Relaxed structures from a DFT study of In at the coincidence interface of Cu(111) with bcc Ta(110)

They can include metastable forms and reference structures, such as a clean host or a free molecule. Learned potentials proposed many of the starting structures, and made any amorphous part.

A periodic cell (Cu97InTa40), relaxed in r2SCAN with the first 24 atoms held:
138
Lattice="7.5846 4.379 0 -2.5282 8.7579 0 0.9129 1.7468 23.9855" pbc="T T T"
Ta 0.338 3.872 20.048
Ta 3.619 4.77 20.002
Ta 6.896 5.652 20.015
Ta 4.634 7.392 20.05
Ta -0.975 8.268 20.037
Ta 0.043 10.903 19.997
Ta 3.338 11.817 20.033
Ta 1.357 6.507 20.109
Ta 2.33 9.189 20.098
Ta 5.619 10.016 20.083
Cu 1.108 2.26 22.237
Cu 2.27 4.449 22.222
Cu 5.094 4.63 22.236
Cu 1.385 11.192 22.22
Cu 3.554 6.615 22.31
Cu 6.22 6.824 22.319
Cu 0.084 9.008 22.298
Cu 5.026 13.202 22.303
Cu 4.904 8.844 22.408
Cu 3.815 10.988 22.425
Cu 6.289 11.154 22.401
Cu 7.389 9.021 22.455
Cu 1.112 6.769 22.619
Cu 2.482 8.844 22.604
Cu 2.808 2.076 0.331
Cu 0.251 2.03 0.403
Cu 4.065 4.233 0.393
Cu 6.59 4.222 0.382
Cu -0.972 8.657 0.37
Cu 2.805 10.797 0.408
Cu 5.351 10.824 0.45
Cu 1.523 4.194 0.493
Cu 2.802 6.364 0.545
Cu 5.31 6.405 0.495
Cu 1.528 8.637 0.5
Cu 4.074 8.583 0.503
Cu -1.03 4.23 0.585
Cu 0.246 6.448 0.6
Cu 1.555 1.321 2.452
Cu 0.269 3.478 2.54
Cu 2.821 3.494 2.485
Cu 5.344 3.491 2.464
Cu 4.062 5.66 2.538
Cu 6.606 5.674 2.483
Cu 2.765 7.857 2.547
Cu 4.051 10.049 2.508
Cu 1.532 10.078 2.501
Cu 5.339 12.26 2.474
Cu -1.028 5.678 2.6
Cu 1.515 5.661 2.581
Cu 5.296 7.848 2.574
Cu 0.246 7.892 2.566
Cu 0.291 0.562 4.522
Cu 1.563 2.765 4.538
Cu 5.338 4.937 4.533
Cu 4.069 11.48 4.529
Cu 4.082 2.759 4.551
Cu 0.242 4.926 4.629
Cu 2.794 4.94 4.593
Cu -1.024 7.123 4.631
Cu 1.49 7.115 4.625
Cu 4.009 7.122 4.593
Cu 6.584 7.124 4.566
Cu 0.261 9.33 4.588
Cu 2.771 9.298 4.585
Cu 5.287 9.29 4.637
Cu 0.324 2.038 6.536
Cu 4.073 12.89 6.523
Cu 2.824 2.023 6.62
Cu 1.527 4.216 6.643
Cu 4.072 4.214 6.609
Cu 5.265 6.417 6.558
Cu 2.799 10.721 6.608
Cu 0.229 6.369 6.713
Cu 2.744 6.387 6.688
Cu 1.501 8.546 6.674
Cu -1.007 8.566 6.673
Cu 4.006 8.552 6.719
Cu 6.564 8.561 6.686
Cu 5.298 10.718 6.702
Cu 2.786 3.511 8.65
In 6.594 5.633 8.627
Cu 2.764 12.102 8.612
Cu 0.301 3.523 8.726
Cu 3.993 5.685 8.707
Cu 1.53 9.952 8.679
Cu -0.936 10.058 8.68
Cu -0.996 5.638 8.809
Cu 1.507 5.657 8.812
Cu 0.251 7.811 8.783
Cu 5.298 7.904 8.79
Cu 4.016 9.976 8.829
Cu 5.318 12.116 8.76
Cu 2.763 7.804 8.868
Cu 1.43 11.422 10.59
Cu 5.28 4.73 10.673
Cu 1.584 2.786 10.794
Cu 0.126 9.332 10.763
Cu 0.273 4.818 10.92
Cu 2.909 5.004 10.862
Cu 6.677 6.995 10.851
Cu -1.067 7.15 10.88
Cu 4.23 7.159 10.947
Cu 5.387 9.347 10.938
Cu 3.901 11.363 10.928
Cu 5.26 13.602 10.874
Cu 1.414 7.013 10.991
Cu 2.61 9.191 10.996
Ta 0.943 1.725 13.135
Ta 5.307 5.316 13.123
Ta 1.799 11.385 13.094
Ta 1.927 4.345 13.161
Ta -0.282 6.135 13.197
Ta 2.953 6.965 13.201
Ta 6.273 7.939 13.19
Ta 0.761 8.734 13.17
Ta 3.991 9.598 13.205
Ta 5.012 12.225 13.175
Ta 3.621 4.788 15.414
Ta 6.908 5.682 15.428
Ta -0.93 8.294 15.446
Ta 0.089 10.917 15.396
Ta 3.362 11.808 15.437
Ta 0.337 3.925 15.461
Ta 1.347 6.545 15.491
Ta 4.617 7.418 15.473
Ta 2.356 9.175 15.484
Ta 5.633 10.05 15.483
Ta 0.963 1.717 17.726
Ta 1.972 4.349 17.741
Ta 5.25 5.223 17.727
Ta 1.708 11.352 17.727
Ta -0.304 6.09 17.806
Ta 2.972 6.98 17.791
Ta 6.264 7.846 17.771
Ta 0.705 8.721 17.778
Ta 3.983 9.608 17.799
Ta 5.003 12.229 17.755

A periodic cell (Cu97InTa40), relaxed in r2SCAN with the first 24 atoms held:
138
Lattice="7.5846 4.379 0 -2.5282 8.7579 0 0.9129 1.7468 23.9855" pbc="T T T"
Ta 0.338 3.872 20.048
Ta 3.619 4.77 20.002
Ta 6.896 5.652 20.015
Ta 4.634 7.392 20.05
Ta -0.975 8.268 20.037
Ta 0.043 10.903 19.997
Ta 3.338 11.817 20.033
Ta 1.357 6.507 20.109
Ta 2.33 9.189 20.098
Ta 5.619 10.016 20.083
Cu 1.108 2.26 22.237
Cu 2.27 4.449 22.222
Cu 5.094 4.63 22.236
Cu 1.385 11.192 22.22
Cu 3.554 6.615 22.31
Cu 6.22 6.824 22.319
Cu 0.084 9.008 22.298
Cu 5.026 13.202 22.303
Cu 4.904 8.844 22.408
Cu 3.815 10.988 22.425
Cu 6.289 11.154 22.401
Cu 7.389 9.021 22.455
Cu 1.112 6.769 22.619
Cu 2.482 8.844 22.604
Cu 2.821 2.081 0.33
Cu 0.262 2.035 0.408
Cu 4.078 4.239 0.397
Cu 6.603 4.23 0.39
Cu -0.957 8.664 0.369
Cu 2.821 10.807 0.41
Cu 5.367 10.834 0.449
Cu 1.535 4.2 0.493
Cu 2.82 6.372 0.544
Cu 5.325 6.411 0.501
Cu 1.547 8.642 0.498
Cu 4.091 8.594 0.505
Cu -1.015 4.234 0.588
Cu 0.261 6.453 0.595
Cu 1.577 1.329 2.455
Cu 0.292 3.488 2.547
Cu 2.84 3.498 2.485
Cu 5.368 3.506 2.476
Cu 4.088 5.671 2.545
Cu 6.629 5.689 2.502
Cu 2.803 7.869 2.548
Cu 1.561 10.086 2.492
Cu 4.082 10.073 2.512
Cu 5.366 12.277 2.482
Cu -0.998 5.694 2.592
Cu 1.543 5.671 2.572
Cu 0.279 7.9 2.555
Cu 5.325 7.864 2.583
Cu 0.32 0.583 4.545
Cu 4.111 2.762 4.543
Cu 1.577 2.766 4.552
Cu 0.282 4.949 4.621
Cu 2.826 4.937 4.579
Cu 5.372 4.955 4.559
Cu -0.974 7.146 4.62
Cu 1.546 7.129 4.612
Cu 4.07 7.13 4.612
Cu 6.616 7.146 4.593
Cu 0.3 9.34 4.566
Cu 2.823 9.321 4.576
Cu 5.336 9.328 4.627
Cu 4.107 11.521 4.556
Cu 0.315 2.038 6.6
Cu 2.837 2.029 6.604
Cu 1.558 4.214 6.631
Cu 4.112 4.203 6.59
Cu 6.647 4.213 6.591
Cu 5.363 6.412 6.637
Cu 1.546 8.585 6.635
Cu 2.85 10.757 6.61
Cu 0.292 6.397 6.705
Cu 2.815 6.361 6.656
Cu -0.964 8.597 6.656
Cu 4.101 8.584 6.679
Cu 6.617 8.6 6.688
Cu 5.357 10.776 6.694
Cu 2.83 3.511 8.629
Cu 6.672 5.658 8.619
Cu 2.869 12.2 8.595
Cu 0.327 3.462 8.703
Cu 4.166 5.605 8.677
Cu -0.975 10.072 8.677
Cu 1.537 10.07 8.663
Cu 5.33 12.226 8.738
Cu 1.523 5.582 8.813
Cu -0.958 5.665 8.805
Cu 0.221 7.852 8.771
Cu 5.456 7.851 8.802
Cu 4.121 10.061 8.804
In 2.832 7.804 8.945
Cu 5.476 4.863 10.601
Cu 1.556 11.571 10.573
Cu 1.688 2.836 10.784
Cu 6.788 6.991 10.774
Cu 0.211 9.417 10.75
Cu 5.36 13.646 10.793
Cu 0.302 4.811 10.905
Cu 3.033 5.066 10.889
Cu -1.04 7.195 10.874
Cu 3.954 11.407 10.911
Cu 5.427 9.394 10.951
Cu 1.388 6.993 11.068
Cu 4.377 7.191 11.077
Cu 2.614 9.264 11.113
Ta 0.945 1.73 13.11
Ta 1.922 4.355 13.144
Ta 5.209 5.249 13.101
Ta 1.723 11.324 13.091
Ta -0.333 6.099 13.192
Ta 2.941 6.981 13.227
Ta 6.249 7.875 13.162
Ta 0.697 8.698 13.182
Ta 4.023 9.605 13.237
Ta 5.003 12.245 13.16
Ta 0.318 3.908 15.445
Ta 3.597 4.772 15.414
Ta 6.886 5.667 15.407
Ta 0.064 10.905 15.401
Ta 3.345 11.798 15.426
Ta 1.322 6.532 15.491
Ta 4.609 7.403 15.474
Ta -0.957 8.285 15.453
Ta 2.341 9.166 15.487
Ta 5.624 10.039 15.492
Ta 0.953 1.713 17.723
Ta 1.963 4.343 17.737
Ta 5.24 5.216 17.722
Ta 1.699 11.344 17.725
Ta -0.314 6.081 17.805
Ta 2.965 6.975 17.793
Ta 6.257 7.836 17.768
Ta 0.694 8.714 17.782
Ta 3.979 9.604 17.802
Ta 4.993 12.228 17.754

A periodic cell (Cu97InTa40), relaxed in r2SCAN with the first 24 atoms held:
138
Lattice="7.5846 4.379 0 -2.5282 8.7579 0 0.9129 1.7468 23.9855" pbc="T T T"
Ta 0.338 3.872 20.048
Ta 3.619 4.77 20.002
Ta 6.896 5.652 20.015
Ta 4.634 7.392 20.05
Ta -0.975 8.268 20.037
Ta 0.043 10.903 19.997
Ta 3.338 11.817 20.033
Ta 1.357 6.507 20.109
Ta 2.33 9.189 20.098
Ta 5.619 10.016 20.083
Cu 1.108 2.26 22.237
Cu 2.27 4.449 22.222
Cu 5.094 4.63 22.236
Cu 1.385 11.192 22.22
Cu 3.554 6.615 22.31
Cu 6.22 6.824 22.319
Cu 0.084 9.008 22.298
Cu 5.026 13.202 22.303
Cu 4.904 8.844 22.408
Cu 3.815 10.988 22.425
Cu 6.289 11.154 22.401
Cu 7.389 9.021 22.455
Cu 1.112 6.769 22.619
Cu 2.482 8.844 22.604
Cu 2.807 2.103 0.33
Cu 0.25 2.058 0.411
Cu 4.063 4.261 0.395
Cu 6.589 4.252 0.387
Cu -0.97 8.687 0.368
Cu 2.806 10.827 0.407
Cu 5.352 10.857 0.446
Cu 1.522 4.224 0.498
Cu 5.311 6.432 0.501
Cu 4.077 8.615 0.506
Cu 1.533 8.663 0.495
Cu -1.03 4.256 0.585
Cu 2.806 6.396 0.55
Cu 0.245 6.477 0.592
Cu 1.554 1.371 2.461
Cu 0.266 3.531 2.549
Cu 2.813 3.541 2.487
Cu 5.341 3.545 2.469
Cu 4.064 5.709 2.546
Cu 6.606 5.726 2.503
Cu 1.533 10.126 2.493
Cu 4.053 10.112 2.507
Cu 5.339 12.318 2.479
Cu -1.028 5.735 2.586
Cu 1.514 5.718 2.575
Cu 0.253 7.945 2.556
Cu 2.777 7.911 2.551
Cu 5.299 7.902 2.579
Cu 0.289 0.638 4.549
Cu 4.067 2.826 4.54
Cu 4.067 11.575 4.546
Cu 1.541 2.827 4.559
Cu 0.238 5.012 4.617
Cu 2.782 5.005 4.58
Cu 5.339 5.004 4.555
Cu -1.011 7.208 4.613
Cu 1.506 7.197 4.621
Cu 4.032 7.179 4.604
Cu 6.581 7.199 4.589
Cu 0.27 9.401 4.585
Cu 2.783 9.378 4.582
Cu 5.29 9.379 4.62
Cu 0.274 2.11 6.601
Cu 2.788 2.109 6.623
Cu 1.505 4.302 6.624
Cu 4.047 4.297 6.586
Cu 6.607 4.278 6.591
Cu 5.316 6.469 6.617
Cu 2.775 10.848 6.593
Cu 0.244 6.481 6.705
Cu 2.754 6.469 6.667
Cu 4.026 8.614 6.672
Cu -0.995 8.672 6.669
Cu 1.517 8.655 6.686
Cu 6.561 8.671 6.676
Cu 5.321 10.853 6.663
Cu 2.761 3.611 8.636
Cu 5.283 3.596 8.594
Cu 6.611 5.745 8.603
Cu 1.483 1.397 8.702
Cu 0.279 3.568 8.68
Cu 4.037 5.788 8.651
Cu 1.423 10.117 8.708
Cu 1.518 5.732 8.773
Cu -0.939 5.753 8.821
Cu 0.239 7.941 8.794
Cu 5.374 7.877 8.752
Cu 5.32 12.352 8.754
Cu 2.718 7.846 8.866
In 4.018 10.082 8.922
Cu 5.334 5.042 10.543
Cu 3.978 2.929 10.619
Cu 6.703 7.129 10.726
Cu 1.58 2.895 10.777
Cu 2.932 5.169 10.841
Cu 0.118 9.512 10.802
Cu 5.21 13.733 10.842
Cu 0.336 4.926 10.869
Cu -1.044 7.327 10.913
Cu 1.416 7.123 10.963
Cu 4.249 7.35 10.957
Cu 2.538 9.31 11.076
Cu 5.494 9.515 11.072
Cu 3.824 11.576 11.074
Ta 0.965 1.705 13.123
Ta 1.966 4.319 13.134
Ta 5.274 5.195 13.07
Ta 1.743 11.291 13.123
Ta -0.291 6.068 13.189
Ta 2.961 6.94 13.183
Ta 6.245 7.846 13.158
Ta 0.717 8.67 13.183
Ta 4 9.571 13.237
Ta 5.071 12.204 13.217
Ta 0.334 3.89 15.439
Ta 3.624 4.752 15.403
Ta 6.898 5.647 15.404
Ta 0.076 10.888 15.413
Ta 3.365 11.772 15.447
Ta 1.349 6.508 15.48
Ta 4.618 7.379 15.461
Ta -0.927 8.265 15.471
Ta 2.353 9.138 15.489
Ta 5.64 10.011 15.492
Ta 0.958 1.707 17.725
Ta 1.972 4.336 17.736
Ta 5.247 5.207 17.718
Ta 1.705 11.337 17.735
Ta -0.301 6.07 17.806
Ta 2.975 6.965 17.783
Ta 6.262 7.829 17.762
Ta 0.705 8.704 17.784
Ta 3.986 9.594 17.806
Ta 5.004 12.216 17.761

A slab (Cu97InTa40), relaxed in r2SCAN with the first 24 atoms held:
138
Lattice="7.5846 4.379 0 -2.5282 8.7579 0 0 0 34.55" pbc="T T F"
Ta 2.571 2.145 13.294
Ta 0.338 3.872 13.345
Ta 3.619 4.77 13.299
Ta 6.896 5.652 13.312
Ta 4.634 7.392 13.348
Ta -0.975 8.268 13.334
Ta 3.338 11.817 13.331
Ta 1.357 6.507 13.406
Ta 2.33 9.189 13.396
Ta 5.619 10.016 13.38
Cu 1.108 2.26 15.534
Cu 3.913 2.434 15.518
Cu 2.27 4.449 15.52
Cu 5.094 4.63 15.534
Cu 7.554 4.444 15.601
Cu 3.554 6.615 15.607
Cu 6.22 6.824 15.617
Cu 0.084 9.008 15.596
Cu -1.296 6.775 15.698
Cu 4.904 8.844 15.705
Cu 3.815 10.988 15.722
Cu -0.196 4.642 15.753
Cu 1.112 6.769 15.916
Cu 2.482 8.844 15.901
Ta 0.951 1.712 6.494
Ta 4.236 2.576 6.497
Ta 1.959 4.342 6.498
Ta 5.245 5.207 6.495
Ta -0.32 6.086 6.509
Ta 2.972 6.966 6.508
Ta 6.254 7.838 6.502
Ta 0.695 8.709 6.507
Ta 3.988 9.589 6.51
Ta 4.999 12.217 6.501
Ta 2.593 2.144 8.711
Ta 0.313 3.901 8.725
Ta 3.601 4.774 8.712
Ta 6.89 5.65 8.711
Ta 1.326 6.526 8.744
Ta 4.612 7.402 8.733
Ta -0.944 8.273 8.731
Ta 2.342 9.15 8.742
Ta 5.626 10.027 8.744
Ta 3.355 11.776 8.721
Ta 0.956 1.706 11.03
Ta 4.231 2.579 11.037
Ta 1.962 4.343 11.04
Ta 5.241 5.213 11.032
Ta -0.312 6.076 11.094
Ta 2.967 6.974 11.076
Ta 6.252 7.835 11.063
Ta 0.702 8.704 11.075
Ta 3.982 9.598 11.086
Ta 5.001 12.217 11.054
Cu 3.725 3.843 17.624
Cu -0.076 1.614 17.683
Cu 2.477 1.669 17.661
Cu 1.17 3.797 17.703
Cu 6.256 3.812 17.701
Cu 4.981 6 17.691
Cu -1.309 8.218 17.736
Cu 2.443 5.963 17.789
Cu 3.727 8.138 17.841
Cu 6.231 8.172 17.793
Cu 2.457 10.406 17.787
Cu 5.001 10.358 17.796
Cu -0.106 5.995 17.875
Cu 1.171 8.216 17.881
Cu 1.206 0.913 19.78
Cu -0.06 3.078 19.808
Cu 2.473 3.101 19.765
Cu 4.987 3.107 19.793
Cu 1.192 5.258 19.849
Cu 3.735 5.271 19.797
Cu 6.262 5.279 19.78
Cu 3.709 9.649 19.846
Cu 1.182 9.678 19.844
Cu 4.984 11.851 19.806
Cu -1.354 5.256 19.876
Cu 2.446 7.447 19.872
Cu 4.989 7.443 19.85
Cu -0.092 7.466 19.877
Cu 1.206 2.368 21.863
Cu 3.725 2.375 21.875
Cu -0.075 4.543 21.905
Cu 2.466 4.55 21.88
Cu 4.995 4.558 21.869
Cu 7.52 4.557 21.864
Cu -1.352 6.737 21.908
Cu 1.181 6.732 21.916
Cu 3.719 6.731 21.902
Cu 6.258 6.737 21.884
Cu -0.078 8.937 21.896
Cu 2.446 8.927 21.906
Cu 4.971 8.92 21.913
Cu 3.717 11.124 21.881
Cu -0.065 1.631 23.941
Cu 2.46 1.633 23.947
Cu 1.195 3.818 23.948
Cu 3.727 3.823 23.946
Cu 6.254 3.822 23.942
Cu -0.08 6.004 23.969
Cu 2.454 6.004 23.961
Cu 4.99 6.006 23.951
Cu -1.339 8.198 23.956
Cu 1.186 8.195 23.966
Cu 3.714 8.191 23.967
Cu 6.245 8.194 23.963
Cu 2.455 10.389 23.951
Cu 4.976 10.384 23.964
Cu 1.19 0.901 26.004
Cu -0.078 3.092 26.012
Cu 2.456 3.092 26.001
Cu 4.987 3.087 26.004
Cu -1.348 5.272 26.032
Cu 1.188 5.279 26.017
Cu 3.722 5.283 26.01
Cu 6.25 5.279 26.006
Cu -0.077 7.467 26.021
Cu 2.458 7.471 26.022
Cu 4.981 7.474 26.026
Cu 1.193 9.66 26.011
Cu 3.723 9.652 26.026
Cu 4.982 11.838 26.014
Cu 1.2 2.357 28.047
Cu 3.712 2.37 28.048
Cu 2.461 4.541 28.05
Cu 4.98 4.553 28.046
Cu 7.516 4.553 28.047
Cu -0.03 4.546 28.07
Cu 1.187 6.739 28.059
Cu 3.695 6.704 28.07
Cu 6.269 6.704 28.064
Cu -1.318 6.777 28.073
Cu -0.08 8.941 28.053
Cu 2.407 8.933 28.07
Cu 3.695 11.158 28.065
In 4.98 8.93 28.723

A slab (Cu98InTa40), relaxed in r2SCAN with the first 24 atoms held:
139
Lattice="7.5846 4.379 0 -2.5282 8.7579 0 0 0 34.55" pbc="T T F"
Ta 2.571 2.145 13.294
Ta 0.338 3.872 13.345
Ta 3.619 4.77 13.299
Ta 6.896 5.652 13.312
Ta 4.634 7.392 13.348
Ta -0.975 8.268 13.334
Ta 3.338 11.817 13.331
Ta 1.357 6.507 13.406
Ta 2.33 9.189 13.396
Ta 5.619 10.016 13.38
Cu 1.108 2.26 15.534
Cu 3.913 2.434 15.518
Cu 2.27 4.449 15.52
Cu 5.094 4.63 15.534
Cu 7.554 4.444 15.601
Cu 3.554 6.615 15.607
Cu 6.22 6.824 15.617
Cu 0.084 9.008 15.596
Cu -1.296 6.775 15.698
Cu 4.904 8.844 15.705
Cu 3.815 10.988 15.722
Cu -0.196 4.642 15.753
Cu 1.112 6.769 15.916
Cu 2.482 8.844 15.901
In 5.624 10.026 4.209
Ta 0.955 1.712 6.468
Ta 4.224 2.587 6.48
Ta 1.97 4.332 6.481
Ta 5.241 5.207 6.469
Ta -0.274 6.101 6.514
Ta 2.969 6.949 6.487
Ta 6.248 7.851 6.456
Ta 0.698 8.726 6.486
Ta 3.942 9.574 6.515
Ta 5.005 12.204 6.455
Ta 2.588 2.144 8.703
Ta 0.315 3.893 8.716
Ta 3.607 4.774 8.704
Ta 6.89 5.649 8.686
Ta 4.615 7.396 8.723
Ta -0.947 8.278 8.721
Ta 5.627 10.027 8.732
Ta 3.352 11.784 8.712
Ta 1.336 6.526 8.756
Ta 2.332 9.149 8.755
Ta 0.952 1.706 11.021
Ta 4.23 2.579 11.037
Ta 1.963 4.342 11.04
Ta 5.244 5.213 11.023
Ta -0.313 6.075 11.092
Ta 2.969 6.974 11.076
Ta 6.252 7.838 11.065
Ta 0.699 8.704 11.075
Ta 3.983 9.599 11.084
Ta 5.002 12.215 11.055
Cu 3.726 3.844 17.624
Cu -0.077 1.615 17.683
Cu 2.477 1.67 17.659
Cu 1.169 3.799 17.704
Cu 6.256 3.813 17.702
Cu 4.982 6.001 17.691
Cu -1.31 8.219 17.736
Cu 2.443 5.965 17.789
Cu 3.728 8.139 17.841
Cu 6.231 8.173 17.793
Cu 2.457 10.407 17.786
Cu 5 10.358 17.796
Cu -0.107 5.995 17.875
Cu 1.171 8.217 17.88
Cu 1.206 0.915 19.778
Cu -0.061 3.08 19.809
Cu 2.473 3.102 19.762
Cu 4.987 3.108 19.794
Cu 3.735 5.273 19.797
Cu 6.262 5.281 19.781
Cu 1.183 9.68 19.844
Cu 3.709 9.65 19.847
Cu 4.983 11.851 19.805
Cu -1.354 5.257 19.877
Cu 1.191 5.26 19.85
Cu 2.446 7.449 19.873
Cu 4.988 7.444 19.851
Cu -0.092 7.468 19.877
Cu 1.206 2.369 21.861
Cu 3.724 2.378 21.875
Cu -0.074 4.544 21.906
Cu 2.465 4.552 21.878
Cu 4.995 4.56 21.868
Cu 7.521 4.559 21.862
Cu -1.351 6.739 21.908
Cu 1.182 6.734 21.917
Cu 3.72 6.733 21.902
Cu 6.258 6.739 21.886
Cu -0.078 8.939 21.895
Cu 2.446 8.931 21.907
Cu 4.971 8.922 21.912
Cu 3.717 11.126 21.881
Cu -0.063 1.63 23.94
Cu 2.46 1.635 23.947
Cu 1.198 3.817 23.949
Cu 3.727 3.823 23.945
Cu 6.254 3.822 23.941
Cu -0.08 6.004 23.969
Cu 2.455 6.003 23.961
Cu 4.989 6.007 23.953
Cu -1.338 8.199 23.955
Cu 1.185 8.196 23.966
Cu 3.713 8.192 23.966
Cu 6.246 8.193 23.962
Cu 2.455 10.39 23.953
Cu 4.976 10.385 23.963
Cu 1.193 0.904 26.008
Cu -0.072 3.091 26.009
Cu 2.459 3.094 26.008
Cu 4.986 3.094 26.007
Cu -1.343 5.279 26.021
Cu 1.188 5.279 26.017
Cu 3.72 5.282 26.013
Cu 6.252 5.282 26.006
Cu -0.078 7.47 26.021
Cu 2.45 7.468 26.021
Cu 4.98 7.469 26.018
Cu 1.19 9.662 26.014
Cu 3.714 9.659 26.018
Cu 4.981 11.85 26.012
Cu 1.192 2.366 28.05
Cu 4.984 4.556 28.05
Cu 3.719 2.366 28.052
Cu -0.076 4.553 28.058
Cu 2.455 4.554 28.054
Cu 7.512 4.556 28.05
Cu -1.341 6.744 28.06
Cu 1.187 6.743 28.062
Cu 3.717 6.743 28.059
Cu 6.247 6.744 28.052
Cu -0.075 8.934 28.057
Cu 2.451 8.933 28.06
Cu 4.979 8.932 28.061
Cu 3.717 11.124 28.055

A slab (Cu98InTa40), relaxed in r2SCAN with the first 24 atoms held:
139
Lattice="7.5846 4.379 0 -2.5282 8.7579 0 0 0 34.55" pbc="T T F"
Ta 2.571 2.145 13.294
Ta 0.338 3.872 13.345
Ta 3.619 4.77 13.299
Ta 6.896 5.652 13.312
Ta 4.634 7.392 13.348
Ta -0.975 8.268 13.334
Ta 3.338 11.817 13.331
Ta 1.357 6.507 13.406
Ta 2.33 9.189 13.396
Ta 5.619 10.016 13.38
Cu 1.108 2.26 15.534
Cu 3.913 2.434 15.518
Cu 2.27 4.449 15.52
Cu 5.094 4.63 15.534
Cu 7.554 4.444 15.601
Cu 3.554 6.615 15.607
Cu 6.22 6.824 15.617
Cu 0.084 9.008 15.596
Cu -1.296 6.775 15.698
Cu 4.904 8.844 15.705
Cu 3.815 10.988 15.722
Cu -0.196 4.642 15.753
Cu 1.112 6.769 15.916
Cu 2.482 8.844 15.901
Ta 0.95 1.712 6.494
Ta 4.236 2.576 6.497
Ta 1.959 4.341 6.498
Ta 5.245 5.207 6.495
Ta -0.32 6.086 6.51
Ta 2.972 6.966 6.509
Ta 6.254 7.838 6.503
Ta 0.694 8.709 6.507
Ta 3.988 9.589 6.51
Ta 4.999 12.217 6.502
Ta 2.593 2.144 8.711
Ta 0.313 3.901 8.725
Ta 3.601 4.774 8.712
Ta 6.89 5.65 8.712
Ta 1.326 6.526 8.744
Ta 4.611 7.402 8.733
Ta -0.944 8.273 8.731
Ta 2.342 9.149 8.742
Ta 5.626 10.027 8.744
Ta 3.355 11.776 8.721
Ta 0.956 1.707 11.03
Ta 4.232 2.579 11.036
Ta 1.962 4.342 11.039
Ta 5.24 5.212 11.032
Ta -0.312 6.076 11.094
Ta 2.966 6.973 11.077
Ta 6.252 7.835 11.064
Ta 0.701 8.704 11.075
Ta 3.981 9.598 11.086
Ta 5.001 12.218 11.054
Cu 3.727 3.844 17.622
Cu -0.076 1.615 17.683
Cu 2.477 1.669 17.66
Cu 1.169 3.798 17.704
Cu 6.256 3.814 17.701
Cu 4.983 6.001 17.691
Cu -1.309 8.218 17.737
Cu 2.443 5.966 17.789
Cu 3.729 8.14 17.841
Cu 6.231 8.172 17.793
Cu 2.458 10.407 17.785
Cu 5.001 10.358 17.797
Cu -0.107 5.996 17.876
Cu 1.172 8.216 17.881
Cu 1.206 0.914 19.779
Cu -0.06 3.079 19.811
Cu 2.475 3.102 19.759
Cu 4.988 3.108 19.792
Cu 1.192 5.259 19.847
Cu 3.736 5.272 19.795
Cu 6.262 5.281 19.781
Cu 1.184 9.68 19.842
Cu 3.709 9.651 19.848
Cu 4.983 11.852 19.805
Cu -1.353 5.255 19.878
Cu 2.447 7.45 19.876
Cu 4.989 7.444 19.852
Cu -0.091 7.467 19.88
Cu 1.209 2.37 21.86
Cu 3.725 2.377 21.873
Cu -0.072 4.544 21.906
Cu 2.466 4.551 21.875
Cu 4.996 4.561 21.866
Cu 7.521 4.56 21.864
Cu -1.353 6.739 21.906
Cu 1.183 6.731 21.917
Cu 3.72 6.731 21.904
Cu 6.258 6.739 21.888
Cu -0.076 8.94 21.895
Cu 2.446 8.931 21.91
Cu 4.971 8.922 21.913
Cu 3.717 11.127 21.883
Cu -0.057 1.635 23.937
Cu 2.463 1.634 23.947
Cu 1.199 3.818 23.949
Cu 3.729 3.823 23.938
Cu 6.255 3.825 23.942
Cu -0.086 6.006 23.965
Cu 2.455 6.003 23.962
Cu 4.991 6.008 23.955
Cu -1.338 8.2 23.954
Cu 1.186 8.191 23.962
Cu 3.713 8.192 23.969
Cu 6.245 8.194 23.964
Cu 2.456 10.39 23.954
Cu 4.975 10.385 23.965
Cu 1.197 0.907 26.012
Cu -0.067 3.093 26.014
Cu 2.463 3.095 26.003
Cu 4.987 3.095 26.002
Cu -1.346 5.279 26.023
Cu 1.183 5.283 26.006
Cu 3.723 5.279 26.008
Cu 6.261 5.288 25.997
Cu -0.079 7.469 26.021
Cu 2.452 7.464 26.027
Cu 4.98 7.467 26.025
Cu 1.192 9.652 26.005
Cu 3.713 9.659 26.024
Cu 4.98 11.85 26.017
Cu 3.722 2.339 28.044
Cu 2.432 4.568 28.045
Cu 5.01 4.569 28.041
Cu 1.199 2.37 28.07
Cu -0.081 4.558 28.062
Cu 7.519 4.56 28.054
Cu -1.344 6.744 28.062
Cu 1.181 6.743 28.066
Cu 3.719 6.737 28.081
Cu 6.255 6.748 28.057
Cu -0.073 8.928 28.061
Cu 2.454 8.925 28.065
Cu 4.978 8.932 28.064
Cu 3.715 11.125 28.076
In 3.724 3.829 30.269
